Relaxed surfaces of CsK2Sc9Te12 (C2/m)

Miller indices refer to the conventional cell with roughly a = 7.4 Å, b = 12.7 Å, c = 15.2 Å, beta = 99.3°. A slab's termination, or an adsorbate's site, needn't be the most stable one. Unless it was free, the lattice is the bulk crystal's, which may come from another functional.

A (001) slab with Cs2Sc9Te12 beyond the crystal's formula (3 Cs, 2 K, 18 Sc and 24 Te atoms), relaxed in r2SCAN+rVV10:
47
Lattice="7.3587 0 0 3.6787 6.3732 0 0 0 46.4338" pbc="T T F"
Cs 3.679 6.372 8.218
Te 6.112 2.16 10.757
Te 2.432 4.206 10.753
Te 6.179 6.369 10.753
Sc 1.219 2.102 12.289
Sc 4.896 4.265 12.289
Sc 8.607 6.368 12.289
Te 3.682 2.121 14.04
Te 7.36 4.244 14.04
Te 3.681 6.37 14.047
Sc 1.23 2.122 15.703
Sc 4.908 4.244 15.704
Sc 8.584 6.369 15.703
Te 6.135 2.12 17.356
Te 2.455 4.246 17.362
Te 6.133 6.37 17.362
Sc 4.917 0.015 19.066
Sc 8.566 2.122 19.066
Sc 4.919 4.225 19.066
Te 3.631 2.121 20.644
Te 7.385 4.288 20.644
Te 3.706 6.327 20.642
Cs 6.134 2.121 23.217
K 2.455 4.245 23.217
K 6.133 6.369 23.217
Te 1.278 2.121 25.789
Te 4.883 4.288 25.792
Te 8.562 6.326 25.789
Sc 7.349 0.016 27.368
Sc 3.702 2.119 27.368
Sc 7.351 4.227 27.368
Te 6.134 2.122 29.078
Te 2.456 4.245 29.072
Te 6.133 6.369 29.072
Sc 3.679 2.119 30.731
Sc 7.363 4.246 30.731
Sc 3.68 6.371 30.73
Te 1.227 2.121 32.394
Te 4.908 4.245 32.387
Te 8.587 6.371 32.394
Sc 3.69 2.139 34.144
Sc 7.34 4.247 34.144
Sc 3.692 6.35 34.145
Te 2.478 0.036 35.681
Te 6.157 2.082 35.677
Te 9.768 4.245 35.681
Cs 4.909 4.243 38.216

A (001) slab with CsSc9Te12 beyond the crystal's formula (4 Cs, 6 K, 36 Sc and 48 Te atoms), relaxed in r2SCAN+rVV10:
94
Lattice="7.3587 0 0 0.0013 12.7464 0 0 0 46.4338" pbc="T T F"
Cs 6.135 2.123 8.144
K 2.455 8.494 8.531
Te 4.892 4.268 10.749
Te 1.213 6.348 10.742
Te 4.93 8.495 10.746
Te 1.214 10.641 10.741
Te 4.893 12.722 10.748
Te 1.252 2.121 10.753
Sc 6.129 2.121 12.304
Sc 2.453 4.247 12.282
Sc 6.131 6.369 12.28
Sc 2.451 8.494 12.317
Sc 6.132 10.621 12.28
Sc 2.455 12.742 12.282
Te 3.678 2.122 14.041
Te 0.002 4.247 14.04
Te 3.681 6.37 14.042
Te 7.354 8.495 14.04
Te 3.682 10.62 14.042
Te 0.003 12.742 14.039
Sc 6.133 2.122 15.699
Sc 2.454 4.246 15.703
Sc 6.134 6.369 15.704
Sc 2.452 8.495 15.7
Sc 6.134 10.621 15.704
Sc 2.455 12.744 15.703
Te 1.226 2.122 17.355
Te 4.907 4.246 17.361
Te 1.227 6.371 17.361
Te 4.906 8.495 17.355
Te 1.227 10.62 17.361
Te 4.907 12.744 17.361
Sc 2.443 0.017 19.065
Sc 6.155 2.122 19.066
Sc 2.443 4.227 19.065
Sc 6.122 6.389 19.066
Sc 2.475 8.495 19.066
Sc 6.122 10.601 19.065
Te 3.73 2.122 20.644
Te 7.334 4.289 20.644
Te 3.654 6.327 20.644
Te 0.05 8.495 20.644
Te 3.655 10.662 20.644
Te 7.335 12.7 20.644
Cs 1.225 2.121 23.217
K 4.904 4.246 23.217
K 1.225 6.369 23.217
Cs 4.905 8.494 23.217
K 1.225 10.618 23.217
K 4.905 12.742 23.217
Te 6.078 2.12 25.789
Te 2.474 4.287 25.79
Te 6.154 6.326 25.79
Te 2.4 8.493 25.79
Te 6.155 10.661 25.79
Te 2.475 12.699 25.79
Sc 0.006 0.015 27.369
Sc 3.653 2.12 27.368
Sc 0.007 4.225 27.368
Sc 3.687 6.387 27.368
Sc 7.334 8.493 27.368
Sc 3.687 10.599 27.368
Te 1.223 2.12 29.078
Te 4.902 4.244 29.073
Te 1.223 6.368 29.073
Te 4.903 8.493 29.078
Te 1.223 10.617 29.072
Te 4.903 12.742 29.073
Sc 3.675 2.12 30.735
Sc 7.355 4.244 30.73
Sc 3.675 6.367 30.73
Sc 7.357 8.493 30.734
Sc 3.676 10.619 30.73
Sc 7.356 12.742 30.73
Te 6.13 2.12 32.393
Te 2.448 4.246 32.394
Te 6.127 6.368 32.392
Te 2.455 8.493 32.393
Te 6.128 10.618 32.391
Te 2.449 12.74 32.394
Sc 3.679 2.12 34.13
Sc 7.358 8.493 34.117
Sc 7.354 4.246 34.152
Sc 3.677 6.367 34.154
Sc 3.678 10.619 34.153
Sc 7.356 12.74 34.152
Te 1.197 2.12 35.681
Te 4.916 4.266 35.685
Te 1.237 6.347 35.692
Te 4.88 8.493 35.688
Te 1.238 10.64 35.692
Te 4.918 12.72 35.685
K 7.354 8.494 37.903
Cs 3.673 2.118 38.29

A (001) slab with Cs2Sc18Te24 beyond the crystal's formula (4 Cs, 4 K, 36 Sc and 48 Te atoms), relaxed in r2SCAN+rVV10:
92
Lattice="7.3587 0 0 0.0013 12.7464 0 0 0 46.4338" pbc="T T F"
Cs 7.353 12.744 8.098
Te 4.91 4.242 10.721
Te 1.234 6.369 10.722
Te 4.91 8.497 10.724
Te 1.233 2.144 10.763
Te 1.234 10.595 10.76
Te 4.863 12.743 10.754
Sc 6.111 2.145 12.241
Sc 2.475 4.284 12.22
Sc 6.142 6.368 12.191
Sc 2.474 8.456 12.22
Sc 6.114 10.595 12.241
Sc 2.426 12.741 12.272
Te 3.67 2.127 14.037
Te 0.004 4.251 14.031
Te 3.694 6.37 14.037
Te 0.004 8.488 14.031
Te 3.672 10.611 14.037
Te 7.341 12.743 14.036
Sc 6.127 2.129 15.705
Sc 2.453 4.252 15.709
Sc 6.141 6.369 15.71
Sc 2.453 8.487 15.709
Sc 6.129 10.61 15.705
Sc 2.444 12.742 15.704
Te 1.223 2.123 17.356
Te 4.905 4.249 17.365
Te 1.227 6.37 17.368
Te 4.905 8.491 17.359
Te 1.224 10.616 17.362
Te 4.904 12.743 17.359
Sc 2.439 0.014 19.06
Sc 6.15 2.122 19.062
Sc 2.442 4.226 19.066
Sc 6.123 6.389 19.068
Sc 2.475 8.494 19.066
Sc 6.12 10.599 19.062
Te 3.727 2.118 20.642
Te 7.332 4.286 20.645
Te 3.654 6.326 20.645
Te 0.049 8.496 20.645
Te 3.654 10.663 20.643
Te 7.333 12.7 20.641
Cs 1.225 2.121 23.217
K 4.902 4.244 23.216
K 1.224 6.368 23.216
Cs 4.905 8.494 23.217
K 1.227 10.62 23.217
K 4.907 12.744 23.217
Te 6.081 2.123 25.792
Te 2.476 4.288 25.793
Te 6.155 6.324 25.791
Te 2.401 8.491 25.789
Te 6.155 10.662 25.789
Te 2.477 12.702 25.789
Sc 0.007 0.015 27.368
Sc 3.657 2.12 27.372
Sc 0.01 4.227 27.374
Sc 3.69 6.389 27.372
Sc 7.334 8.494 27.368
Sc 3.686 10.599 27.366
Te 1.226 2.118 29.078
Te 4.905 4.245 29.075
Te 1.226 6.372 29.072
Te 4.904 8.497 29.075
Te 1.223 10.618 29.066
Te 4.904 12.739 29.069
Sc 3.68 2.112 30.729
Sc 0.006 4.246 30.729
Sc 3.68 6.378 30.729
Sc 7.356 8.501 30.724
Sc 3.669 10.619 30.724
Sc 7.357 12.736 30.724
Te 6.138 2.115 32.396
Te 2.468 4.245 32.398
Te 6.137 6.376 32.396
Te 2.447 8.5 32.403
Te 6.116 10.618 32.397
Te 2.446 12.737 32.403
Sc 3.697 2.097 34.192
Sc 0.024 4.247 34.162
Sc 3.695 6.393 34.193
Sc 7.336 8.532 34.213
Sc 3.667 10.619 34.243
Sc 7.334 12.704 34.213
Te 4.898 0 35.713
Te 1.216 2.097 35.671
Te 4.946 4.245 35.68
Te 1.216 6.393 35.674
Te 4.899 8.49 35.71
Te 1.216 10.618 35.712
Cs 2.456 4.244 38.336

A (001) slab with K2Sc9Te12 beyond the crystal's formula (1 Cs, 4 K, 18 Sc and 24 Te atoms), relaxed in r2SCAN+rVV10:
47
Lattice="7.3587 0 0 3.6787 6.3732 0 0 0 46.4338" pbc="T T F"
K 7.359 4.244 8.62
Te 2.43 0.038 10.754
Te 6.109 2.08 10.758
Te 2.501 4.246 10.755
Sc 8.577 2.14 12.294
Sc 4.928 4.247 12.294
Sc 8.574 6.35 12.294
Te 3.681 2.121 14.042
Te 3.68 6.371 14.042
Te 7.359 4.245 14.052
Sc 1.23 2.119 15.707
Sc 4.903 4.246 15.707
Sc 8.587 6.372 15.707
Te 6.134 2.122 17.36
Te 2.453 4.246 17.365
Te 6.134 6.369 17.365
Sc 4.918 0.016 19.069
Sc 8.566 2.12 19.069
Sc 4.917 4.227 19.069
Te 3.631 2.121 20.647
Te 7.385 4.288 20.646
Te 3.705 6.327 20.647
Cs 6.134 2.121 23.217
K 2.454 4.245 23.217
K 6.134 6.369 23.217
Te 1.278 2.121 25.786
Te 4.883 4.288 25.787
Te 8.562 6.327 25.788
Sc 7.352 0.015 27.365
Sc 3.702 2.122 27.365
Sc 7.35 4.226 27.364
Te 6.134 2.119 29.074
Te 2.455 4.246 29.069
Te 6.136 6.369 29.068
Sc 3.68 2.123 30.727
Sc 7.36 4.243 30.727
Sc 3.685 6.369 30.727
Te 1.228 2.121 32.392
Te 4.909 4.244 32.392
Te 8.588 6.37 32.382
Sc 3.691 2.101 34.14
Sc 7.373 4.265 34.14
Sc 11.019 6.367 34.14
Te 6.159 2.161 35.676
Te 2.479 4.203 35.68
Te 6.087 6.369 35.679
K 8.588 6.371 37.814

A (001) slab with Cs3Sc9Te12 beyond the crystal's formula (6 Cs, 6 K, 36 Sc and 48 Te atoms), relaxed in r2SCAN+rVV10:
96
Lattice="7.3587 0 0 0.0013 12.7464 0 0 0 46.4338" pbc="T T F"
Cs 7.318 0.324 8.079
Cs 3.658 6.114 8.123
K 3.681 10.594 8.537
Te 1.193 6.368 10.735
Te 4.923 8.456 10.73
Te 1.175 10.621 10.707
Te 4.881 0.03 10.752
Te 1.268 2.178 10.776
Te 4.946 4.184 10.771
Sc 2.424 0.003 12.3
Sc 6.168 2.117 12.324
Sc 2.476 4.279 12.302
Sc 6.137 6.335 12.299
Sc 2.432 8.485 12.273
Sc 6.111 10.618 12.298
Te 3.685 2.118 14.044
Te 3.684 6.384 14.038
Te 7.349 8.495 14.025
Te 3.663 10.613 14.021
Te 7.353 12.73 14.042
Te 0.015 4.246 14.055
Sc 6.135 2.119 15.705
Sc 2.466 4.25 15.705
Sc 6.136 6.371 15.701
Sc 2.443 8.495 15.691
Sc 6.119 10.611 15.69
Sc 2.452 12.74 15.695
Te 1.23 2.119 17.353
Te 4.911 4.247 17.362
Te 1.228 6.373 17.359
Te 4.899 8.494 17.351
Te 1.22 10.617 17.354
Te 4.904 12.737 17.356
Sc 2.44 0.014 19.066
Sc 6.155 2.12 19.066
Sc 2.444 4.226 19.066
Sc 6.124 6.389 19.067
Sc 2.471 8.495 19.067
Sc 6.118 10.597 19.068
Te 3.729 2.119 20.644
Te 7.335 4.288 20.643
Te 3.654 6.328 20.643
Te 0.048 8.495 20.645
Te 3.652 10.661 20.644
Te 7.333 12.698 20.642
Cs 1.225 2.121 23.217
K 4.904 4.245 23.215
K 1.226 6.369 23.215
Cs 4.905 8.494 23.217
K 1.225 10.619 23.219
K 4.905 12.743 23.219
Te 6.079 2.123 25.79
Te 2.477 4.29 25.791
Te 6.157 6.327 25.79
Te 2.403 8.493 25.789
Te 6.155 10.66 25.791
Te 2.475 12.7 25.791
Sc 0.005 0.016 27.367
Sc 3.653 2.121 27.368
Sc 0.009 4.227 27.367
Sc 3.691 6.391 27.366
Sc 7.338 8.493 27.367
Sc 3.686 10.598 27.367
Te 1.22 2.122 29.081
Te 4.905 4.251 29.078
Te 1.231 6.371 29.08
Te 4.91 8.494 29.083
Te 1.222 10.615 29.075
Te 4.898 12.741 29.072
Sc 3.673 2.123 30.729
Sc 7.358 4.247 30.739
Sc 3.69 6.377 30.744
Sc 0.008 8.493 30.743
Sc 3.674 10.617 30.733
Sc 7.343 12.738 30.729
Te 6.123 2.124 32.39
Te 2.456 4.258 32.392
Te 6.146 6.375 32.413
Te 2.46 8.493 32.409
Te 6.125 10.604 32.396
Te 2.436 12.742 32.379
Sc 3.64 2.124 34.11
Sc 0.025 4.238 34.134
Sc 3.698 6.37 34.136
Sc 3.672 10.653 34.134
Sc 7.333 12.709 34.132
Sc 0.018 8.503 34.16
Te 4.862 0.057 35.663
Te 1.181 2.064 35.658
Te 4.927 4.211 35.682
Te 1.275 6.367 35.727
Te 4.886 8.532 35.703
Te 1.258 10.62 35.699
K 6.128 6.394 37.897
Cs 6.151 10.874 38.311
Cs 2.49 3.918 38.355

A (001) slab (2 Cs, 4 K, 18 Sc and 24 Te atoms), relaxed in r2SCAN+rVV10:
48
Lattice="7.3593 0 0 0 12.7452 0 0 0 31.4069" pbc="T T F"
Cs 7.344 0 8.152
K 7.334 4.282 8.578
K 7.334 8.463 8.578
Te 2.487 0 10.734
Te 2.489 4.248 10.732
Te 2.489 8.498 10.732
Te 6.099 2.123 10.765
Te 6.09 6.373 10.789
Te 6.099 10.622 10.765
Sc 4.885 0 12.327
Sc 1.248 2.124 12.286
Sc 4.881 4.24 12.337
Sc 1.253 6.373 12.294
Sc 4.881 8.506 12.337
Sc 1.248 10.622 12.286
Te 7.358 0 14.031
Te 0 4.247 14.035
Te 0 8.498 14.035
Te 3.676 2.122 14.054
Te 3.677 6.373 14.054
Te 3.676 10.623 14.054
Sc 4.911 0 15.707
Sc 1.217 2.124 15.699
Sc 4.911 4.249 15.708
Sc 1.217 6.373 15.7
Sc 4.911 8.496 15.708
Sc 1.217 10.622 15.699
Te 2.452 0 17.353
Te 6.128 2.125 17.372
Te 2.453 4.251 17.353
Te 6.129 6.373 17.376
Te 2.453 8.495 17.353
Te 6.128 10.62 17.372
Sc 4.875 0 19.113
Sc 1.248 2.133 19.07
Sc 4.88 4.249 19.121
Sc 1.244 6.373 19.079
Sc 4.88 8.496 19.121
Sc 1.248 10.612 19.07
Te 0.038 0 20.618
Te 0.03 4.25 20.642
Te 0.03 8.495 20.642
Te 3.639 2.125 20.675
Te 3.642 6.373 20.673
Te 3.639 10.62 20.675
K 6.154 2.09 22.829
K 6.154 10.655 22.829
Cs 6.144 6.373 23.255

A (001) slab with K2Sc18Te24 beyond the crystal's formula (2 Cs, 6 K, 36 Sc and 48 Te atoms), relaxed in r2SCAN+rVV10:
92
Lattice="7.3587 0 0 0.0013 12.7464 0 0 0 46.4338" pbc="T T F"
K 7.342 8.488 8.491
Te 1.231 2.117 10.725
Te 4.908 4.244 10.722
Te 4.909 12.736 10.724
Te 1.233 6.341 10.753
Te 4.862 8.49 10.754
Te 1.233 10.639 10.751
Sc 2.473 0.03 12.217
Sc 6.138 2.117 12.19
Sc 2.473 4.204 12.218
Sc 6.112 6.338 12.241
Sc 6.113 10.64 12.24
Sc 2.422 8.49 12.269
Te 0.004 -0.001 14.03
Te 3.69 2.117 14.037
Te 0.004 4.235 14.03
Te 3.669 6.361 14.034
Te 7.339 8.49 14.034
Te 3.67 10.62 14.034
Sc 2.451 -0.001 15.708
Sc 6.139 2.117 15.709
Sc 2.451 4.236 15.708
Sc 6.126 6.357 15.703
Sc 2.442 8.491 15.702
Sc 6.127 10.624 15.703
Te 1.226 2.118 17.361
Te 4.904 4.239 17.364
Te 1.222 6.364 17.36
Te 4.902 8.491 17.352
Te 1.222 10.618 17.361
Te 4.905 12.743 17.363
Sc 2.441 0.013 19.065
Sc 6.155 2.118 19.066
Sc 2.441 4.224 19.064
Sc 6.118 6.384 19.06
Sc 2.47 8.491 19.059
Sc 6.118 10.598 19.061
Te 3.728 2.118 20.644
Te 7.332 4.288 20.644
Te 3.652 6.327 20.642
Te 0.046 8.491 20.64
Te 3.652 10.656 20.641
Te 7.333 12.695 20.645
Cs 1.225 2.121 23.217
K 4.904 4.246 23.217
K 1.225 6.371 23.217
Cs 4.905 8.494 23.217
K 1.225 10.617 23.217
K 4.905 12.741 23.217
Te 6.08 2.123 25.79
Te 2.476 4.293 25.789
Te 6.157 6.332 25.793
Te 2.404 8.497 25.794
Te 6.158 10.661 25.792
Te 2.477 12.7 25.79
Sc 0.008 0.018 27.369
Sc 3.653 2.124 27.367
Sc 0.008 4.229 27.369
Sc 3.691 6.389 27.373
Sc 7.34 8.497 27.375
Sc 3.692 10.604 27.374
Te 4.904 0.003 29.07
Te 1.223 2.124 29.073
Te 4.905 4.245 29.07
Te 1.228 6.37 29.073
Te 4.907 8.497 29.082
Te 1.228 10.624 29.074
Sc 7.356 0.006 30.726
Sc 3.669 2.124 30.725
Sc 7.357 4.243 30.726
Sc 3.683 6.364 30.73
Sc 0.008 8.497 30.732
Sc 3.684 10.63 30.73
Te 2.445 0.006 32.404
Te 6.118 2.124 32.397
Te 2.446 4.242 32.404
Te 6.14 6.368 32.399
Te 2.47 8.498 32.4
Te 6.14 10.627 32.399
Sc 7.334 0.038 34.216
Sc 3.67 2.124 34.244
Sc 7.335 4.212 34.217
Sc 3.696 6.348 34.194
Sc 0.028 8.498 34.164
Sc 3.697 10.65 34.192
Te 1.218 2.124 35.709
Te 4.9 4.251 35.71
Te 1.217 6.349 35.683
Te 4.947 8.498 35.68
Te 1.218 10.647 35.681
Te 4.901 12.744 35.711
K 2.467 8.5 37.943

A (001) slab with K6Sc18Te24 beyond the crystal's formula (2 Cs, 10 K, 36 Sc and 48 Te atoms), relaxed in r2SCAN+rVV10:
96
Lattice="7.3587 0 0 0.0013 12.7464 0 0 0 46.4338" pbc="T T F"
K 3.649 1.886 8.522
K 7.358 4.253 8.524
K 7.345 8.699 8.556
Te 4.858 4.248 10.713
Te 1.244 6.399 10.725
Te 4.867 8.494 10.739
Te 1.197 2.087 10.758
Te 1.269 10.683 10.773
Te 4.95 12.682 10.77
Sc 6.098 2.109 12.308
Sc 2.432 4.245 12.307
Sc 6.116 6.381 12.283
Sc 2.452 8.526 12.304
Sc 6.156 10.587 12.306
Sc 2.494 12.745 12.329
Te 0.007 0 14.045
Te 3.67 2.134 14.046
Te 7.341 4.248 14.023
Te 3.67 6.369 14.026
Te 0.004 8.481 14.042
Te 3.695 10.615 14.055
Sc 6.128 2.121 15.696
Sc 2.438 4.256 15.691
Sc 6.122 6.367 15.692
Sc 2.456 8.492 15.702
Sc 6.145 10.616 15.706
Sc 2.458 12.742 15.706
Te 1.224 2.126 17.351
Te 4.898 4.247 17.355
Te 1.219 6.37 17.358
Te 4.907 8.491 17.355
Te 1.232 10.616 17.363
Te 4.91 12.744 17.36
Sc 2.443 0.016 19.067
Sc 6.152 2.121 19.067
Sc 2.437 4.229 19.069
Sc 6.117 6.388 19.069
Sc 2.476 8.494 19.069
Sc 6.125 10.6 19.067
Te 3.727 2.124 20.643
Te 7.33 4.289 20.645
Te 3.651 6.325 20.646
Te 0.049 8.492 20.645
Te 3.656 10.662 20.644
Te 7.335 12.702 20.643
Cs 1.225 2.121 23.217
K 4.903 4.244 23.22
K 1.224 6.37 23.22
Cs 4.905 8.494 23.217
K 1.227 10.618 23.214
K 4.906 12.743 23.214
Te 6.081 2.118 25.791
Te 2.474 4.286 25.79
Te 6.153 6.325 25.79
Te 2.401 8.496 25.789
Te 6.158 10.662 25.787
Te 2.48 12.699 25.789
Sc 0.012 0.013 27.364
Sc 3.656 2.12 27.366
Sc 0.007 4.225 27.367
Sc 3.685 6.388 27.366
Sc 7.333 8.494 27.365
Sc 3.693 10.6 27.364
Te 1.225 2.115 29.083
Te 4.9 4.244 29.074
Te 1.219 6.372 29.071
Te 4.902 8.497 29.079
Te 1.232 10.618 29.076
Te 4.911 12.741 29.079
Sc 3.679 2.12 30.738
Sc 7.351 4.246 30.728
Sc 3.664 6.372 30.728
Sc 7.353 8.496 30.732
Sc 3.687 10.621 30.742
Sc 0.013 12.732 30.743
Te 6.138 2.107 32.388
Te 2.442 4.242 32.389
Te 6.114 6.373 32.379
Te 2.447 8.507 32.392
Te 6.139 10.619 32.408
Te 2.468 12.74 32.411
Sc 3.709 2.133 34.126
Sc 7.315 4.243 34.105
Sc 3.653 6.401 34.128
Sc 7.357 8.462 34.13
Sc 0.019 12.743 34.127
Sc 3.693 10.607 34.151
Te 1.252 2.155 35.676
Te 4.859 4.306 35.663
Te 1.181 6.305 35.661
Te 4.942 8.494 35.695
Te 1.207 10.589 35.709
Te 4.951 12.74 35.72
K 6.159 2.356 37.912
K 2.465 8.288 37.878
K 2.451 12.735 37.91
